Relaxed structures from a DFT study of Sn on Al's site at the 1/2⟨110⟩ edge dislocation in Al (Fm-3m)

They can include metastable forms and reference structures, such as a clean host or a free molecule. Learned potentials proposed many of the starting structures, and made any amorphous part.

The defect in the dipole's cell (Al743Sn), relaxed in PBEsol with the first 504 atoms held:
744
Lattice="44.2214 0 0 0.0733 27.8419 2.4589 0 0 9.8355" pbc="T T T"
Al 5.705 1.381 0.748
Al 17.616 1.38 0.744
Al 8.663 1.494 0.717
Al 11.652 1.538 0.703
Al 14.649 1.497 0.713
Al 23.516 1.069 0.798
Al 2.763 1.239 0.775
Al 20.571 1.227 0.774
Al 29.549 7.71 0.784
Al 32.38 7.662 0.786
Al 35.214 7.672 0.785
Al 38.047 7.735 0.78
Al 26.724 7.805 0.781
Al 40.875 7.838 0.775
Al 23.913 7.932 0.781
Al 43.688 7.966 0.775
Al 2.254 8.104 0.787
Al 21.132 8.079 0.795
Al 18.395 8.247 0.841
Al 4.997 8.258 0.827
Al 7.69 8.405 0.917
Al 15.707 8.394 0.939
Al 10.361 8.413 1.019
Al 13.035 8.398 1.031
Al 7.086 3.719 1.524
Al 16.238 3.718 1.517
Al 10.112 3.793 1.476
Al 13.195 3.79 1.47
Al 27.994 3.139 1.628
Al 25.085 3.265 1.61
Al 42.499 3.298 1.605
Al 1.188 3.435 1.587
Al 22.164 3.411 1.589
Al 4.118 3.578 1.564
Al 19.221 3.568 1.561
Al 30.992 10.008 1.591
Al 33.796 9.988 1.591
Al 36.602 10.023 1.591
Al 28.193 10.083 1.593
Al 39.405 10.11 1.591
Al 25.406 10.202 1.598
Al 42.198 10.234 1.595
Al 0.751 10.38 1.605
Al 22.637 10.352 1.61
Al 3.505 10.539 1.625
Al 19.889 10.521 1.634
Al 22.864 17.443 1.628
Al 3.306 17.599 1.646
Al 20.097 17.596 1.641
Al 6.101 17.719 1.649
Al 17.312 17.719 1.646
Al 8.904 17.8 1.65
Al 11.71 17.828 1.65
Al 14.514 17.8 1.649
Al 6.241 10.697 1.658
Al 17.155 10.689 1.668
Al 8.977 10.79 1.696
Al 11.7 10.8 1.716
Al 14.421 10.78 1.704
Al 11.655 6.036 2.095
Al 8.524 6.027 2.199
Al 14.783 6.018 2.173
Al 5.454 5.922 2.335
Al 17.883 5.912 2.322
Al 32.364 5.342 2.441
Al 29.497 5.393 2.436
Al 35.23 5.352 2.439
Al 38.097 5.42 2.431
Al 26.625 5.492 2.425
Al 40.967 5.527 2.42
Al 23.745 5.62 2.411
Al 43.842 5.652 2.407
Al 2.512 5.784 2.388
Al 20.845 5.761 2.386
Al 26.855 12.482 2.41
Al 24.095 12.63 2.425
Al 43.51 12.657 2.426
Al 2.047 12.819 2.445
Al 21.346 12.799 2.448
Al 22.008 26.727 2.445
Al 4.394 26.88 2.424
Al 19.069 26.879 2.423
Al 7.321 27.003 2.404
Al 16.133 27.007 2.401
Al 4.802 12.976 2.467
Al 18.598 12.964 2.473
Al 7.563 13.094 2.491
Al 10.326 13.146 2.512
Al 13.083 13.143 2.515
Al 15.841 13.085 2.497
Al 21.592 19.866 2.459
Al 4.633 19.992 2.464
Al 18.784 19.995 2.46
Al 7.463 20.091 2.46
Al 10.297 20.148 2.455
Al 13.13 20.15 2.454
Al 15.961 20.096 2.456
Al 24.955 26.569 2.469
Al 22.045 1.147 3.245
Al 1.297 1.166 3.244
Al 4.233 1.311 3.221
Al 19.095 1.305 3.219
Al 7.181 1.444 3.191
Al 16.135 1.446 3.186
Al 10.153 1.526 3.166
Al 13.155 1.528 3.164
Al 30.964 7.679 3.245
Al 33.797 7.66 3.245
Al 36.631 7.697 3.241
Al 28.135 7.753 3.241
Al 39.463 7.782 3.236
Al 25.316 7.866 3.239
Al 42.284 7.9 3.233
Al 0.865 8.034 3.237
Al 22.517 8.003 3.244
Al 25.527 14.91 3.235
Al 24.986 0.992 3.268
Al 3.632 8.179 3.261
Al 19.757 8.16 3.271
Al 6.349 8.34 3.325
Al 17.047 8.333 3.343
Al 0.611 15.098 3.266
Al 22.78 15.08 3.26
Al 20.027 15.244 3.281
Al 3.373 15.255 3.282
Al 6.145 15.385 3.292
Al 17.263 15.379 3.293
Al 8.927 15.467 3.3
Al 11.709 15.494 3.305
Al 14.488 15.464 3.302
Al 23.22 22.108 3.301
Al 3.112 22.243 3.283
Al 20.329 22.245 3.282
Al 5.983 22.359 3.272
Al 8.851 22.444 3.263
Al 14.583 22.448 3.261
Al 17.453 22.364 3.269
Al 11.717 22.477 3.258
Al 9.027 8.428 3.433
Al 11.697 8.394 3.499
Al 14.37 8.41 3.452
Al 11.652 3.796 3.923
Al 2.65 3.506 4.036
Al 20.697 3.488 4.035
Al 17.735 3.647 4
Al 5.596 3.651 4.005
Al 8.59 3.769 3.958
Al 14.726 3.768 3.95
Al 32.394 9.991 4.05
Al 35.199 9.999 4.049
Al 38.005 10.061 4.05
Al 26.541 3.199 4.078
Al 23.627 3.337 4.059
Al 43.952 3.366 4.055
Al 29.592 10.04 4.051
Al 26.798 10.138 4.054
Al 40.803 10.168 4.051
Al 24.019 10.274 4.062
Al 43.587 10.305 4.057
Al 21.261 10.434 4.079
Al 2.13 10.458 4.072
Al 4.874 10.62 4.099
Al 18.521 10.609 4.109
Al 15.787 10.747 4.146
Al 7.609 10.757 4.136
Al 24.239 17.359 4.075
Al 1.915 17.529 4.102
Al 21.483 17.522 4.095
Al 4.702 17.663 4.107
Al 18.706 17.662 4.103
Al 7.502 17.765 4.108
Al 10.307 17.821 4.109
Al 13.113 17.821 4.108
Al 15.914 17.766 4.107
Al 21.895 24.46 4.102
Al 4.472 24.598 4.084
Al 18.979 24.6 4.082
Al 7.372 24.71 4.068
Al 16.072 24.715 4.065
Al 10.271 24.779 4.057
Al 13.17 24.782 4.056
Al 10.341 10.801 4.169
Al 13.059 10.794 4.173
Al 10.096 6.039 4.586
Al 13.213 6.032 4.57
Al 6.968 5.985 4.738
Al 16.353 5.978 4.715
Al 19.376 5.836 4.822
Al 3.973 5.853 4.828
Al 11.724 27.094 4.846
Al 33.797 5.339 4.899
Al 28.062 5.438 4.89
Al 30.931 5.361 4.898
Al 36.663 5.38 4.894
Al 39.532 5.47 4.885
Al 25.187 5.554 4.878
Al 42.403 5.588 4.873
Al 1.063 5.718 4.858
Al 22.299 5.689 4.859
Al 28.239 12.423 4.863
Al 25.473 12.552 4.875
Al 42.129 12.58 4.878
Al 0.669 12.738 4.894
Al 22.72 12.714 4.894
Al 3.424 12.899 4.914
Al 19.973 12.884 4.919
Al 6.181 13.042 4.938
Al 17.221 13.032 4.944
Al 22.986 19.793 4.912
Al 3.223 19.931 4.925
Al 20.191 19.933 4.919
Al 6.047 20.046 4.921
Al 17.374 20.05 4.917
Al 8.88 20.126 4.916
Al 14.546 20.129 4.914
Al 11.713 20.156 4.913
Al 23.481 26.648 4.915
Al 2.931 26.811 4.892
Al 20.538 26.804 4.893
Al 5.857 26.946 4.872
Al 17.601 26.947 4.871
Al 8.787 27.05 4.854
Al 14.664 27.054 4.852
Al 8.945 13.128 4.961
Al 14.462 13.121 4.967
Al 11.705 13.151 4.976
Al 8.663 1.494 5.635
Al 11.652 1.538 5.621
Al 14.649 1.497 5.631
Al 23.516 1.069 5.716
Al 2.763 1.239 5.692
Al 20.571 1.227 5.692
Al 5.705 1.381 5.666
Al 17.616 1.38 5.662
Al 29.549 7.71 5.702
Al 32.38 7.662 5.704
Al 35.214 7.672 5.702
Al 38.047 7.735 5.698
Al 26.724 7.805 5.698
Al 40.875 7.838 5.693
Al 23.913 7.932 5.698
Al 43.688 7.966 5.693
Al 2.254 8.104 5.704
Al 21.132 8.079 5.712
Al 4.997 8.258 5.745
Al 24.154 14.994 5.707
Al 1.99 15.178 5.734
Al 21.405 15.164 5.73
Al 4.758 15.325 5.746
Al 18.647 15.317 5.747
Al 21.772 22.178 5.749
Al 4.548 22.304 5.736
Al 18.89 22.308 5.734
Al 7.418 22.407 5.726
Al 16.018 22.412 5.723
Al 10.284 22.468 5.719
Al 13.15 22.47 5.718
Al 18.395 8.247 5.759
Al 7.69 8.405 5.835
Al 7.536 15.433 5.756
Al 15.876 15.428 5.757
Al 10.318 15.488 5.762
Al 13.099 15.486 5.763
Al 10.361 8.413 5.937
Al 13.035 8.397 5.948
Al 15.707 8.394 5.856
Al 7.086 3.719 6.442
Al 16.238 3.718 6.435
Al 10.112 3.792 6.393
Al 13.195 3.789 6.388
Al 27.994 3.139 6.546
Al 25.085 3.265 6.528
Al 42.499 3.298 6.522
Al 1.188 3.435 6.505
Al 22.164 3.411 6.507
Al 4.118 3.578 6.481
Al 19.221 3.568 6.479
Al 30.992 10.008 6.509
Al 33.796 9.988 6.508
Al 36.602 10.023 6.508
Al 28.193 10.083 6.511
Al 39.405 10.11 6.509
Al 25.406 10.202 6.516
Al 42.198 10.234 6.512
Al 0.751 10.38 6.522
Al 22.637 10.352 6.528
Al 3.505 10.539 6.543
Al 22.864 17.443 6.545
Al 20.435 24.532 6.55
Al 5.922 24.658 6.534
Al 17.525 24.662 6.532
Al 8.822 24.752 6.52
Al 11.72 24.79 6.514
Al 14.621 24.756 6.518
Al 19.889 10.521 6.552
Al 6.241 10.697 6.576
Al 17.155 10.689 6.586
Al 8.977 10.79 6.614
Al 11.7 10.8 6.634
Al 14.421 10.78 6.622
Al 3.306 17.599 6.564
Al 20.097 17.596 6.559
Al 6.101 17.719 6.567
Al 17.312 17.719 6.564
Al 8.904 17.8 6.567
Al 11.71 17.828 6.567
Al 14.514 17.8 6.566
Al 23.359 24.385 6.572
Al 3.02 24.534 6.551
Al 11.655 6.036 7.013
Al 8.525 6.027 7.116
Al 14.782 6.018 7.09
Al 17.883 5.912 7.24
Al 38.097 5.42 7.349
Al 26.625 5.492 7.343
Al 40.967 5.527 7.338
Al 23.745 5.62 7.328
Al 43.842 5.652 7.325
Al 2.512 5.784 7.306
Al 20.845 5.761 7.304
Al 5.454 5.922 7.253
Al 26.855 12.481 7.327
Al 24.095 12.63 7.343
Al 43.51 12.657 7.344
Al 4.394 26.88 7.342
Al 19.069 26.879 7.341
Al 7.321 27.003 7.321
Al 16.133 27.007 7.319
Al 10.255 27.081 7.307
Al 13.195 27.084 7.307
Al 32.364 5.342 7.358
Al 29.497 5.393 7.354
Al 35.23 5.352 7.356
Al 2.047 12.819 7.362
Al 21.346 12.799 7.365
Al 4.802 12.976 7.385
Al 18.598 12.964 7.391
Al 7.563 13.094 7.408
Al 10.326 13.146 7.43
Al 13.083 13.143 7.433
Al 15.841 13.085 7.415
Al 21.592 19.866 7.376
Al 4.633 19.992 7.382
Al 18.784 19.995 7.377
Al 7.463 20.091 7.377
Al 10.297 20.148 7.373
Al 13.13 20.15 7.372
Al 15.961 20.096 7.374
Al 24.955 26.569 7.387
Al 22.008 26.727 7.363
Al 4.233 1.311 8.139
Al 19.095 1.305 8.136
Al 7.181 1.444 8.108
Al 16.135 1.446 8.104
Al 10.153 1.526 8.083
Al 13.154 1.528 8.081
Al 24.986 0.992 8.185
Al 22.045 1.147 8.163
Al 1.297 1.166 8.161
Al 30.964 7.68 8.162
Al 33.797 7.66 8.162
Al 36.631 7.697 8.159
Al 28.135 7.753 8.158
Al 39.463 7.782 8.153
Al 25.316 7.866 8.156
Al 42.284 7.9 8.15
Al 0.865 8.034 8.155
Al 22.518 8.003 8.161
Al 3.632 8.179 8.178
Al 19.757 8.159 8.188
Al 6.349 8.34 8.242
Al 25.527 14.91 8.153
Al 0.611 15.098 8.184
Al 22.78 15.08 8.178
Al 20.027 15.244 8.198
Al 3.373 15.255 8.199
Al 6.145 15.385 8.21
Al 17.263 15.379 8.211
Al 8.927 15.467 8.218
Al 11.709 15.494 8.223
Al 14.488 15.464 8.22
Al 23.22 22.108 8.219
Al 3.112 22.243 8.201
Al 20.329 22.245 8.2
Al 5.983 22.359 8.19
Al 8.851 22.444 8.18
Al 14.583 22.448 8.178
Al 17.453 22.364 8.187
Al 11.717 22.477 8.176
Al 17.047 8.334 8.26
Al 9.026 8.428 8.35
Al 11.697 8.394 8.416
Al 14.37 8.41 8.369
Al 11.652 3.796 8.841
Al 17.735 3.647 8.917
Al 5.597 3.651 8.922
Al 8.59 3.769 8.875
Al 14.726 3.768 8.867
Al 26.541 3.199 8.996
Al 23.627 3.337 8.976
Al 43.952 3.366 8.972
Al 2.649 3.506 8.953
Al 20.697 3.488 8.953
Al 29.592 10.04 8.968
Al 32.394 9.991 8.967
Al 35.199 9.999 8.967
Al 26.798 10.138 8.971
Al 38.005 10.061 8.967
Al 40.803 10.168 8.969
Al 24.019 10.274 8.979
Al 43.587 10.305 8.975
Al 21.261 10.434 8.996
Al 2.13 10.458 8.99
Al 4.874 10.62 9.017
Al 18.522 10.609 9.026
Al 24.239 17.359 8.993
Al 1.915 17.529 9.019
Al 21.483 17.522 9.012
Al 4.702 17.663 9.024
Al 18.706 17.662 9.021
Al 7.502 17.765 9.025
Al 10.307 17.821 9.026
Al 13.113 17.821 9.025
Al 15.914 17.766 9.024
Al 21.895 24.46 9.019
Al 4.472 24.598 9.001
Al 18.979 24.6 8.999
Al 7.372 24.71 8.985
Al 16.072 24.715 8.983
Al 10.271 24.779 8.975
Al 13.17 24.782 8.974
Al 15.787 10.747 9.063
Al 7.609 10.757 9.053
Al 10.341 10.801 9.086
Al 13.059 10.794 9.09
Al 10.095 6.039 9.503
Al 13.213 6.032 9.488
Al 16.352 5.978 9.631
Al 19.376 5.836 9.739
Al 3.973 5.853 9.745
Al 6.968 5.985 9.654
Al 33.797 5.339 9.816
Al 28.062 5.438 9.807
Al 30.931 5.361 9.815
Al 36.663 5.38 9.811
Al 39.532 5.47 9.802
Al 25.187 5.554 9.795
Al 42.403 5.588 9.79
Al 1.063 5.718 9.775
Al 22.299 5.689 9.777
Al 28.239 12.423 9.78
Al 25.473 12.552 9.792
Al 42.129 12.58 9.795
Al 0.669 12.738 9.811
Al 22.72 12.714 9.812
Al 3.424 12.899 9.832
Al 19.973 12.884 9.837
Al 22.986 19.793 9.829
Al 3.223 19.932 9.842
Al 20.191 19.933 9.836
Al 6.047 20.046 9.838
Al 17.374 20.05 9.834
Al 8.88 20.126 9.833
Al 14.546 20.129 9.831
Al 11.713 20.156 9.83
Al 23.481 26.648 9.833
Al 2.931 26.811 9.81
Al 20.538 26.804 9.81
Al 5.857 26.946 9.79
Al 17.601 26.948 9.788
Al 8.787 27.05 9.771
Al 11.724 27.094 9.764
Al 14.664 27.054 9.77
Al 6.181 13.042 9.855
Al 17.221 13.032 9.861
Al 8.945 13.128 9.878
Al 14.462 13.122 9.884
Al 11.705 13.151 9.893
Al 24.154 14.994 10.624
Al 21.405 15.164 10.648
Al 7.418 22.407 10.643
Al 16.018 22.412 10.64
Al 10.284 22.468 10.636
Al 13.15 22.47 10.635
Al 1.99 15.178 10.651
Al 4.758 15.325 10.664
Al 18.647 15.317 10.664
Al 7.536 15.433 10.673
Al 15.876 15.428 10.674
Al 10.318 15.488 10.68
Al 13.099 15.486 10.681
Al 21.772 22.178 10.667
Al 4.548 22.304 10.654
Al 18.89 22.308 10.651
Al 17.525 24.662 11.449
Al 8.822 24.751 11.437
Al 11.72 24.79 11.431
Al 14.621 24.756 11.435
Al 23.359 24.385 11.489
Al 3.02 24.534 11.468
Al 20.435 24.532 11.468
Al 5.922 24.658 11.452
Al 10.255 27.081 12.225
Al 13.195 27.084 12.224
Al 32.326 0.726 0.837
Al 35.263 0.725 0.835
Al 29.384 0.805 0.833
Al 38.198 0.826 0.818
Al 26.45 0.924 0.819
Al 41.13 0.959 0.806
Al 44.057 1.097 0.793
Al 31.075 17.017 1.547
Al 33.79 16.962 1.53
Al 33.798 3.023 1.636
Al 30.899 3.054 1.635
Al 36.694 3.07 1.627
Al 39.595 3.173 1.615
Al 36.534 16.989 1.555
Al 28.344 17.112 1.577
Al 39.262 17.138 1.597
Al 25.611 17.274 1.606
Al 41.998 17.298 1.623
Al 0.531 17.454 1.638
Al 35.12 19.27 2.249
Al 32.469 19.395 2.24
Al 29.798 19.405 2.321
Al 32.402 12.318 2.397
Al 35.187 12.323 2.398
Al 29.624 12.373 2.401
Al 37.973 12.387 2.405
Al 40.748 12.505 2.413
Al 37.794 19.414 2.363
Al 27.108 19.551 2.402
Al 40.502 19.58 2.432
Al 24.372 19.714 2.445
Al 1.472 26.742 2.442
Al 43.252 19.729 2.459
Al 1.821 19.865 2.466
Al 30.858 26.322 2.515
Al 33.869 26.257 2.512
Al 36.857 26.323 2.491
Al 27.895 26.429 2.496
Al 39.828 26.462 2.473
Al 42.769 26.602 2.458
Al 33.795 14.64 3.192
Al 31.035 14.676 3.197
Al 36.561 14.673 3.208
Al 28.277 14.767 3.215
Al 39.327 14.782 3.227
Al 42.079 14.937 3.249
Al 33.798 0.713 3.294
Al 30.847 0.768 3.3
Al 36.728 0.766 3.284
Al 27.915 0.861 3.288
Al 39.671 0.897 3.275
Al 42.595 1.028 3.26
Al 26.127 21.961 3.337
Al 41.59 21.984 3.312
Al 0.25 22.114 3.294
Al 29.122 21.829 3.43
Al 38.69 21.843 3.357
Sn 35.445 21.802 3.498
Al 32.171 21.769 3.571
Al 32.437 16.991 3.996
Al 35.16 16.97 4.004
Al 37.901 17.046 4.037
Al 29.708 17.05 4.02
Al 32.351 3.029 4.096
Al 35.246 3.039 4.091
Al 29.446 3.096 4.093
Al 38.142 3.116 4.08
Al 41.048 3.237 4.069
Al 26.977 17.189 4.051
Al 40.628 17.22 4.071
Al 43.374 17.377 4.091
Al 39.973 24.2 4.136
Al 24.818 24.309 4.125
Al 42.892 24.334 4.113
Al 1.575 24.469 4.099
Al 33.739 24.042 4.246
Al 30.737 24.059 4.2
Al 37.049 24.099 4.186
Al 27.765 24.161 4.156
Al 31.126 19.373 4.736
Al 33.79 19.367 4.706
Al 36.474 19.307 4.792
Al 28.454 19.467 4.824
Al 31.014 12.34 4.858
Al 33.795 12.313 4.857
Al 36.58 12.349 4.862
Al 39.361 12.442 4.868
Al 39.14 19.507 4.863
Al 25.745 19.634 4.887
Al 41.872 19.656 4.908
Al 0.422 19.797 4.923
Al 26.421 26.498 4.94
Al 41.306 26.535 4.925
Al 44.233 26.672 4.909
Al 32.328 26.307 4.987
Al 35.367 26.257 4.957
Al 29.367 26.374 4.968
Al 38.372 26.411 4.952
Al 35.263 0.731 5.744
Al 38.196 0.823 5.736
Al 26.45 0.924 5.737
Al 41.131 0.959 5.727
Al 44.056 1.097 5.711
Al 29.656 14.714 5.664
Al 32.417 14.657 5.651
Al 35.178 14.654 5.66
Al 37.944 14.726 5.679
Al 26.901 14.833 5.684
Al 40.703 14.858 5.698
Al 43.455 15.017 5.717
Al 1.684 22.179 5.747
Al 32.329 0.722 5.755
Al 29.382 0.807 5.755
Al 27.61 21.889 5.833
Al 40.134 21.917 5.79
Al 24.664 22.034 5.773
Al 43.032 22.049 5.761
Al 30.646 21.782 5.965
Al 37.144 21.771 5.951
Al 33.743 21.759 6.102
Al 36.694 3.07 6.546
Al 39.594 3.172 6.533
Al 31.074 17.01 6.466
Al 33.801 16.996 6.456
Al 36.527 17.011 6.487
Al 28.343 17.11 6.494
Al 39.263 17.135 6.513
Al 25.61 17.274 6.524
Al 41.998 17.298 6.54
Al 33.799 3.023 6.554
Al 30.9 3.052 6.553
Al 0.531 17.453 6.556
Al 35.424 23.968 6.621
Al 29.249 24.1 6.64
Al 38.492 24.124 6.614
Al 26.289 24.232 6.597
Al 41.431 24.267 6.584
Al 0.123 24.402 6.565
Al 32.244 24.028 6.679
Al 29.791 19.401 7.239
Al 32.456 19.375 7.164
Al 35.13 19.405 7.167
Al 32.403 12.32 7.315
Al 35.188 12.324 7.318
Al 29.625 12.374 7.319
Al 37.972 12.389 7.323
Al 40.747 12.507 7.331
Al 37.805 19.406 7.294
Al 27.105 19.55 7.321
Al 40.503 19.581 7.349
Al 24.372 19.715 7.362
Al 43.253 19.729 7.377
Al 1.82 19.865 7.384
Al 30.85 26.327 7.442
Al 33.866 26.252 7.413
Al 36.859 26.315 7.399
Al 27.895 26.43 7.414
Al 39.833 26.464 7.397
Al 42.769 26.603 7.375
Al 1.472 26.742 7.36
Al 33.797 14.649 8.11
Al 31.036 14.677 8.115
Al 36.56 14.681 8.128
Al 28.277 14.767 8.133
Al 39.325 14.787 8.146
Al 33.796 0.713 8.214
Al 30.857 0.756 8.214
Al 36.73 0.769 8.202
Al 27.916 0.86 8.206
Al 39.663 0.889 8.189
Al 42.594 1.028 8.178
Al 42.079 14.937 8.167
Al 41.586 21.985 8.229
Al 0.248 22.115 8.211
Al 38.669 21.842 8.283
Al 26.128 21.961 8.254
Al 29.124 21.828 8.353
Al 32.184 21.769 8.475
Al 35.447 21.775 8.479
Al 32.439 16.996 8.914
Al 35.161 17.001 8.92
Al 29.71 17.05 8.938
Al 32.35 3.029 9.014
Al 35.246 3.037 9.011
Al 29.447 3.092 9.008
Al 38.143 3.117 8.998
Al 41.046 3.235 8.986
Al 37.895 17.064 8.959
Al 26.978 17.189 8.969
Al 40.627 17.218 8.988
Al 43.372 17.376 9.009
Al 24.82 24.309 9.043
Al 42.889 24.334 9.032
Al 1.573 24.469 9.017
Al 33.833 23.995 9.085
Al 36.971 24.048 9.052
Al 30.749 24.057 9.124
Al 27.766 24.161 9.075
Al 39.959 24.197 9.058
Al 33.799 19.394 9.601
Al 31.13 19.376 9.653
Al 36.456 19.38 9.688
Al 28.456 19.468 9.743
Al 31.012 12.338 9.775
Al 33.795 12.313 9.773
Al 36.581 12.348 9.778
Al 39.362 12.441 9.785
Al 39.144 19.499 9.783
Al 25.746 19.635 9.805
Al 41.872 19.657 9.825
Al 0.422 19.798 9.841
Al 41.302 26.532 9.844
Al 44.23 26.672 9.826
Al 32.363 26.279 9.891
Al 35.365 26.29 9.855
Al 29.37 26.371 9.888
Al 38.344 26.387 9.858
Al 26.423 26.498 9.858
Al 32.413 14.648 10.567
Al 29.656 14.716 10.582
Al 35.178 14.651 10.571
Al 37.947 14.719 10.593
Al 26.901 14.834 10.602
Al 40.703 14.858 10.615
Al 43.455 15.017 10.635
Al 37.196 21.792 10.745
Al 40.143 21.916 10.704
Al 24.665 22.034 10.69
Al 43.033 22.051 10.678
Al 1.683 22.179 10.665
Al 27.611 21.89 10.751
Al 30.662 21.789 10.881
Al 33.719 21.782 10.886
Al 35.42 24.037 11.467
Al 38.468 24.127 11.524
Al 26.29 24.233 11.515
Al 41.426 24.266 11.501
Al 0.122 24.402 11.483
Al 32.285 24.029 11.588
Al 29.256 24.098 11.554
